Relaxed surfaces of MgHf6S6N3 (P-31m)

Miller indices refer to the conventional cell with roughly a = 6.0 Å, c = 8.7 Å. A slab's termination, or an adsorbate's site, needn't be the most stable one. Unless it was free, the lattice is the bulk crystal's, which may come from another functional.

A (0001) slab (24 Hf, 4 Mg, 12 N and 24 S atoms), relaxed in r2SCAN:
64
Lattice="5.8839 0 0 0 10.1913 0 0 0 32.9274" pbc="T T F"
Mg 0.003 0 7.986
S 2.021 0 9.131
S 4.876 1.748 9.13
S 4.876 8.443 9.13
S 1.953 3.399 9.161
S 4.886 5.096 9.16
S 1.953 6.793 9.161
Hf 0.956 5.096 10.729
Hf 3.929 0 10.798
Hf 0.999 1.746 10.778
Hf 3.899 3.435 10.755
Hf 3.899 6.756 10.755
Hf 0.999 8.446 10.778
N 5.867 0 11.975
N 2.935 1.706 11.986
N 0.003 3.408 11.987
N 2.951 5.096 11.99
N 0.003 6.783 11.987
N 2.935 8.485 11.986
Hf 1.949 0 13.186
Hf 4.89 1.709 13.191
Hf 1.964 3.392 13.201
Hf 4.928 5.096 13.207
Hf 1.964 6.799 13.201
Hf 4.89 8.483 13.191
S 3.913 0 14.802
S 0.975 1.699 14.81
S 3.926 3.399 14.82
S 0.99 5.096 14.826
S 3.926 6.793 14.82
S 0.975 8.492 14.81
Mg 5.874 0 16.454
Mg 2.952 5.096 16.473
S 1.952 0 18.102
S 4.9 1.697 18.107
S 1.967 3.396 18.118
S 4.913 5.096 18.125
S 1.967 6.795 18.118
S 4.9 8.494 18.107
Hf 3.898 0 19.72
Hf 0.978 1.703 19.726
Hf 3.936 3.387 19.736
Hf 0.993 5.096 19.742
Hf 3.936 6.804 19.736
Hf 0.978 8.488 19.726
N 5.875 0 20.937
N 2.939 1.687 20.94
N 0.007 3.389 20.942
N 0.007 6.802 20.942
N 2.939 8.504 20.94
N 2.958 5.096 20.952
Hf 1.943 3.35 22.15
Hf 4.896 5.096 22.13
Hf 1.943 6.841 22.15
Hf 1.986 0 22.198
Hf 4.927 1.66 22.172
Hf 4.927 8.531 22.172
S 3.939 0 23.768
S 0.989 1.697 23.766
S 3.95 3.347 23.798
S 0.921 5.096 23.796
S 3.95 6.844 23.798
S 0.989 8.494 23.766
Mg 2.939 5.096 24.941

A (0001) slab (12 Hf, 2 Mg, 6 N and 12 S atoms), relaxed in r2SCAN with the first 13 atoms held:
32
Lattice="5.8839 0 0 -2.942 5.0956 0 0 0 31.2784" pbc="T T F"
S 3.924 0 13.166
S 0.98 1.698 13.166
S -1.962 3.398 13.166
Mg 0 0 14.815
S 1.96 0 16.464
S -0.98 1.698 16.464
S 1.962 3.398 16.464
Hf 3.913 0 18.083
Hf 0.985 1.707 18.083
Hf -1.957 3.389 18.083
N 0 0 19.297
N 2.942 1.699 19.297
N 0 3.397 19.297
S 1.96 0 7.514
S -0.98 1.697 7.514
S 1.962 3.398 7.514
Hf 3.916 0 9.058
Hf 0.984 1.705 9.058
Hf -1.958 3.391 9.058
N 0 0 10.34
N 2.942 1.699 10.333
N 0 3.397 10.333
Hf 1.966 0 11.554
Hf -0.983 1.702 11.554
Hf 1.959 3.393 11.554
Hf 1.956 0 20.486
Hf -0.978 1.694 20.486
Hf 1.964 3.401 20.486
S 3.882 0 22.147
S 1.001 1.733 22.147
S -1.941 3.362 22.147
Mg 0 0 23.414

A (2-1-12) slab (30 Hf, 5 Mg, 15 N and 30 S atoms), relaxed in r2SCAN:
80
Lattice="10.1913 0 0 0 10.7223 0 0 0 25.1535" pbc="T T F"
S 1.664 1.65 7.002
S 8.527 1.65 7.002
S 5.096 1.731 7.301
S 1.671 5.837 7.609
S 8.52 5.837 7.609
S 5.096 5.91 7.611
Mg 0 3.433 7.727
Hf 0 10.641 7.727
N 1.703 9.196 7.792
N 8.489 9.196 7.792
Hf 3.386 10.701 7.783
Hf 6.805 10.701 7.783
N 5.096 9.221 7.86
Hf 3.393 7.675 8.046
Hf 6.798 7.675 8.046
Hf 0 7.667 8.055
Mg 5.096 2.276 9.801
S 0 0.324 10.1
S 0 4.12 10.125
S 3.396 4.128 10.123
S 6.796 4.128 10.123
Hf 1.698 9.086 10.122
Hf 8.494 9.086 10.122
S 3.381 0.336 10.17
S 6.81 0.336 10.17
N 0 7.527 10.212
N 3.408 7.544 10.2
N 6.783 7.544 10.2
Hf 5.096 9.111 10.159
Hf 1.707 6.001 10.261
Hf 5.096 6.01 10.251
Hf 8.485 6.001 10.261
Hf 0 7.446 12.441
Hf 3.402 7.451 12.446
Hf 6.789 7.451 12.446
S 1.696 2.417 12.524
S 5.096 2.418 12.495
S 8.495 2.417 12.524
Mg 0 0.518 12.577
N 1.702 5.879 12.577
N 5.096 5.879 12.577
N 8.489 5.879 12.577
S 1.696 9.342 12.629
S 8.495 9.342 12.629
Hf 0 4.312 12.713
Hf 3.402 4.307 12.707
Hf 6.789 4.307 12.707
S 5.096 9.34 12.659
N 0 4.231 14.942
Hf 5.096 5.748 14.903
Hf 1.707 5.757 14.893
Hf 8.485 5.757 14.893
S 3.381 0.7 14.983
S 6.81 0.7 14.983
Hf 5.096 2.648 14.994
Hf 1.698 2.672 15.031
Hf 8.494 2.672 15.031
N 3.408 4.214 14.953
N 6.783 4.214 14.953
S 0 7.639 15.029
S 3.396 7.631 15.03
S 6.796 7.631 15.03
S 0 0.712 15.053
Mg 5.096 9.482 15.353
Hf 0 4.091 17.099
Hf 3.393 4.084 17.107
Hf 6.798 4.084 17.107
N 5.096 2.538 17.294
Hf 0 1.118 17.426
Hf 3.386 1.057 17.371
Hf 6.805 1.057 17.371
N 1.703 2.562 17.362
N 8.489 2.562 17.362
Mg 0 8.325 17.426
S 5.096 5.848 17.542
S 1.671 5.921 17.545
S 8.52 5.921 17.545
S 5.096 10.027 17.852
S 1.664 10.108 18.151
S 8.527 10.108 18.151
